Relaxed structures from a DFT study of Co(CO) adsorbed on Co(0001)

They can include metastable forms and reference structures, such as a clean host or a free molecule. Learned potentials proposed many of the starting structures, and made any amorphous part.

A slab (CCo65O, net moment 104.6 μB), relaxed in rev-vdW-DF2 with the first 32 atoms held:
67
Lattice="9.913 0 0 -4.9565 8.5849 0 0 0 22.5" pbc="T T F"
Co 0 1.431 6
Co 2.478 1.431 6
Co 4.957 1.431 6
Co 7.435 1.431 6
Co -1.239 3.577 6
Co 1.239 3.577 6
Co 3.717 3.577 6
Co 6.196 3.577 6
Co -2.478 5.723 6
Co 0 5.723 6
Co 2.478 5.723 6
Co 4.957 5.723 6
Co -3.717 7.87 6
Co -1.239 7.87 6
Co 1.239 7.87 6
Co 3.717 7.87 6
Co 1.239 0.715 8.001
Co 3.717 0.715 8.001
Co 6.196 0.715 8.001
Co 8.674 0.715 8.001
Co 0 2.862 8.001
Co 2.478 2.862 8.001
Co 4.957 2.862 8.001
Co 7.435 2.862 8.001
Co -1.239 5.008 8.001
Co 1.239 5.008 8.001
Co 3.717 5.008 8.001
Co 6.196 5.008 8.001
Co -2.478 7.154 8.001
Co 0 7.154 8.001
Co 2.478 7.154 8.001
Co 4.957 7.154 8.001
Co 0.005 1.429 10.036
Co 2.487 1.432 10.037
Co 4.96 1.415 10.031
Co 7.437 1.434 10.025
Co -1.236 3.581 10.047
Co 1.24 3.577 10.042
Co 3.704 3.586 10.004
Co 6.212 3.588 10.031
Co -2.475 5.72 10.038
Co 0.001 5.723 10.05
Co 2.483 5.723 10.039
Co 4.966 5.715 10.04
Co -3.71 7.868 10.036
Co -1.229 7.869 10.043
Co 1.237 7.854 10.025
Co 3.722 7.867 10.033
Co 4.927 2.884 11.937
Co 1.241 0.708 11.975
Co 3.689 0.702 12.05
Co 6.248 0.661 11.988
Co 8.684 0.715 11.97
Co 0.002 2.856 11.978
Co 2.477 2.856 11.981
Co 7.448 2.85 12.043
Co -1.227 5.016 11.987
Co 1.241 5.011 11.98
Co 3.707 5.011 11.968
Co -2.479 7.144 11.975
Co 2.494 7.15 11.976
Co 4.966 7.142 11.972
Co -0.001 7.17 12.015
Co 6.199 5.015 12.087
C 6.105 3.588 13.309
Co 5.079 1.462 13.733
O 5.951 3.195 14.482

A slab (CCo65O, net moment 104.6 μB), relaxed in rev-vdW-DF2 with the first 32 atoms held:
67
Lattice="9.913 0 0 -4.9565 8.5849 0 0 0 22.5" pbc="T T F"
Co 0 1.431 6
Co 2.478 1.431 6
Co 4.957 1.431 6
Co 7.435 1.431 6
Co -1.239 3.577 6
Co 1.239 3.577 6
Co 3.717 3.577 6
Co 6.196 3.577 6
Co -2.478 5.723 6
Co 0 5.723 6
Co 2.478 5.723 6
Co 4.957 5.723 6
Co -3.717 7.87 6
Co -1.239 7.87 6
Co 1.239 7.87 6
Co 3.717 7.87 6
Co 1.239 0.715 8.001
Co 3.717 0.715 8.001
Co 6.196 0.715 8.001
Co 8.674 0.715 8.001
Co 0 2.862 8.001
Co 2.478 2.862 8.001
Co 4.957 2.862 8.001
Co 7.435 2.862 8.001
Co -1.239 5.008 8.001
Co 1.239 5.008 8.001
Co 3.717 5.008 8.001
Co 6.196 5.008 8.001
Co -2.478 7.154 8.001
Co 0 7.154 8.001
Co 2.478 7.154 8.001
Co 4.957 7.154 8.001
Co 0.005 1.429 10.038
Co 2.476 1.426 10.047
Co 4.961 1.427 10.036
Co 7.44 1.425 10.036
Co -1.227 3.573 10.04
Co 1.238 3.558 10.031
Co 3.716 3.574 10.025
Co 6.2 3.574 10.033
Co -2.476 5.719 10.039
Co -0.014 5.73 10.004
Co 2.494 5.728 10.031
Co 4.969 5.733 10.025
Co -3.717 7.869 10.05
Co -1.239 7.869 10.042
Co 1.242 7.862 10.037
Co 3.723 7.861 10.043
Co 1.205 5.022 11.936
Co 1.239 0.701 11.987
Co 3.723 0.716 11.978
Co 6.203 0.717 11.975
Co 8.682 0.721 11.975
Co 2.495 2.855 12.043
Co 4.962 2.853 11.97
Co 7.45 2.859 11.972
Co -1.247 5.015 11.968
Co 3.791 4.99 11.988
Co 6.207 4.996 11.976
Co 4.942 7.147 12.015
Co -2.48 7.151 11.98
Co 0.004 7.158 11.981
Co 2.476 7.185 12.05
Co -0.005 2.855 12.087
C 1.185 3.65 13.309
Co 2.512 5.601 13.733
O 1.447 3.982 14.481

A slab (CCo65O, net moment 104.8 μB), relaxed in rev-vdW-DF2 with the first 32 atoms held:
67
Lattice="9.913 0 0 -4.9565 8.5849 0 0 0 22.5" pbc="T T F"
Co 0 1.431 6
Co 2.478 1.431 6
Co 4.957 1.431 6
Co 7.435 1.431 6
Co -1.239 3.577 6
Co 1.239 3.577 6
Co 3.717 3.577 6
Co 6.196 3.577 6
Co -2.478 5.723 6
Co 0 5.723 6
Co 2.478 5.723 6
Co 4.957 5.723 6
Co -3.717 7.87 6
Co -1.239 7.87 6
Co 1.239 7.87 6
Co 3.717 7.87 6
Co 1.239 0.715 8.001
Co 3.717 0.715 8.001
Co 6.196 0.715 8.001
Co 8.674 0.715 8.001
Co 0 2.862 8.001
Co 2.478 2.862 8.001
Co 4.957 2.862 8.001
Co 7.435 2.862 8.001
Co -1.239 5.008 8.001
Co 1.239 5.008 8.001
Co 3.717 5.008 8.001
Co 6.196 5.008 8.001
Co -2.478 7.154 8.001
Co 0 7.154 8.001
Co 2.478 7.154 8.001
Co 4.957 7.154 8.001
Co 2.485 1.432 10.032
Co 4.947 1.443 9.997
Co 7.433 1.433 10.034
Co 0.023 1.454 10.011
Co 1.243 3.583 10.032
Co 3.72 3.585 10.044
Co 6.206 3.568 10.042
Co -2.474 5.719 10.034
Co 0 5.72 10.039
Co 4.964 5.716 10.041
Co -3.712 7.866 10.029
Co -1.231 7.868 10.035
Co 1.25 7.856 10.036
Co 3.716 7.854 10.036
Co -1.24 3.565 10.067
Co 2.482 5.733 10.056
Co 6.105 0.699 11.947
Co 8.76 0.68 11.938
Co 1.265 0.701 11.965
Co 3.708 0.715 11.969
Co 2.467 2.862 11.973
Co 4.954 2.863 11.976
Co -1.243 5.005 11.981
Co 1.24 5.013 11.984
Co 3.717 5.015 11.99
Co 6.207 4.984 11.978
Co -2.473 7.148 11.97
Co 0.002 7.145 11.991
Co 4.967 7.133 11.979
Co 7.433 2.82 12.094
Co 0.002 2.864 12.075
Co 2.473 7.191 12.088
C -1.13 2.224 13.411
Co 7.427 0.577 13.742
O 8.628 1.972 14.618

A slab (CCo65O, net moment 104.8 μB), relaxed in rev-vdW-DF2 with the first 32 atoms held:
67
Lattice="9.913 0 0 -4.9565 8.5849 0 0 0 22.5" pbc="T T F"
Co 0 1.431 6
Co 2.478 1.431 6
Co 4.957 1.431 6
Co 7.435 1.431 6
Co -1.239 3.577 6
Co 1.239 3.577 6
Co 3.717 3.577 6
Co 6.196 3.577 6
Co -2.478 5.723 6
Co 0 5.723 6
Co 2.478 5.723 6
Co 4.957 5.723 6
Co -3.717 7.87 6
Co -1.239 7.87 6
Co 1.239 7.87 6
Co 3.717 7.87 6
Co 1.239 0.715 8.001
Co 3.717 0.715 8.001
Co 6.196 0.715 8.001
Co 8.674 0.715 8.001
Co 0 2.862 8.001
Co 2.478 2.862 8.001
Co 4.957 2.862 8.001
Co 7.435 2.862 8.001
Co -1.239 5.008 8.001
Co 1.239 5.008 8.001
Co 3.717 5.008 8.001
Co 6.196 5.008 8.001
Co -2.478 7.154 8.001
Co 0 7.154 8.001
Co 2.478 7.154 8.001
Co 4.957 7.154 8.001
Co 0.004 1.427 10.049
Co 2.481 1.433 10.04
Co 4.964 1.427 10.032
Co 7.445 1.427 10.042
Co -1.234 3.577 10.042
Co 1.247 3.57 10.04
Co 3.725 3.576 10.04
Co 6.202 3.574 10.034
Co 0.002 5.686 10.005
Co 2.484 5.724 10.031
Co 4.962 5.723 10.032
Co -3.711 7.866 10.041
Co -1.266 7.882 10.003
Co 1.265 7.879 10.014
Co 3.726 7.875 10.043
Co -2.463 5.727 10.057
Co -0.027 7.136 11.861
Co 1.247 0.704 11.982
Co 3.724 0.734 11.982
Co 6.198 0.743 12.045
Co 8.671 0.711 12.007
Co -0.003 2.872 11.982
Co 2.484 2.863 11.979
Co 4.962 2.862 11.976
Co 7.438 2.868 11.978
Co 1.262 5.001 11.983
Co 3.723 5.009 11.975
Co 6.192 5.003 11.973
Co 2.506 7.138 12.044
Co 4.967 7.15 11.979
Co -1.248 5.019 12.088
Co -2.473 7.137 12.087
C -1.115 6.521 13.332
Co 1.021 7.734 13.727
O -0.691 6.755 14.475

A slab (CCo65O, net moment 104.6 μB), relaxed in rev-vdW-DF2 with the first 32 atoms held:
67
Lattice="9.913 0 0 -4.9565 8.5849 0 0 0 22.5" pbc="T T F"
Co 0 1.431 6
Co 2.478 1.431 6
Co 4.957 1.431 6
Co 7.435 1.431 6
Co -1.239 3.577 6
Co 1.239 3.577 6
Co 3.717 3.577 6
Co 6.196 3.577 6
Co -2.478 5.723 6
Co 0 5.723 6
Co 2.478 5.723 6
Co 4.957 5.723 6
Co -3.717 7.87 6
Co -1.239 7.87 6
Co 1.239 7.87 6
Co 3.717 7.87 6
Co 1.239 0.715 8.001
Co 3.717 0.715 8.001
Co 6.196 0.715 8.001
Co 8.674 0.715 8.001
Co 0 2.862 8.001
Co 2.478 2.862 8.001
Co 4.957 2.862 8.001
Co 7.435 2.862 8.001
Co -1.239 5.008 8.001
Co 1.239 5.008 8.001
Co 3.717 5.008 8.001
Co 6.196 5.008 8.001
Co -2.478 7.154 8.001
Co 0 7.154 8.001
Co 2.478 7.154 8.001
Co 4.957 7.154 8.001
Co -0.003 1.428 10.025
Co 2.482 1.429 10.033
Co 4.969 1.427 10.04
Co 7.433 1.412 10.033
Co -1.224 3.583 10.032
Co 1.251 3.587 10.026
Co 3.72 3.573 10.039
Co 6.182 3.585 10.004
Co -2.475 5.716 10.037
Co 0.006 5.715 10.043
Co 2.478 5.723 10.05
Co 4.957 5.723 10.042
Co -3.714 7.867 10.036
Co -1.234 7.864 10.035
Co 1.244 7.869 10.038
Co 3.715 7.865 10.047
Co 7.402 2.877 11.936
Co 1.244 0.708 11.97
Co 3.733 0.714 11.971
Co 8.689 0.711 12.045
Co 0.071 2.845 11.99
Co 2.489 2.851 11.976
Co 4.949 2.87 11.967
Co 1.225 5.001 12.014
Co 3.715 5.006 11.98
Co 6.2 5.013 11.982
Co 2.477 7.14 11.987
Co -2.472 7.158 11.975
Co 0.008 7.162 11.974
Co 4.962 7.156 11.978
Co 6.19 0.711 12.089
Co -1.242 5.041 12.05
C 7.378 1.505 13.311
Co -1.208 3.462 13.735
O 7.643 1.837 14.482
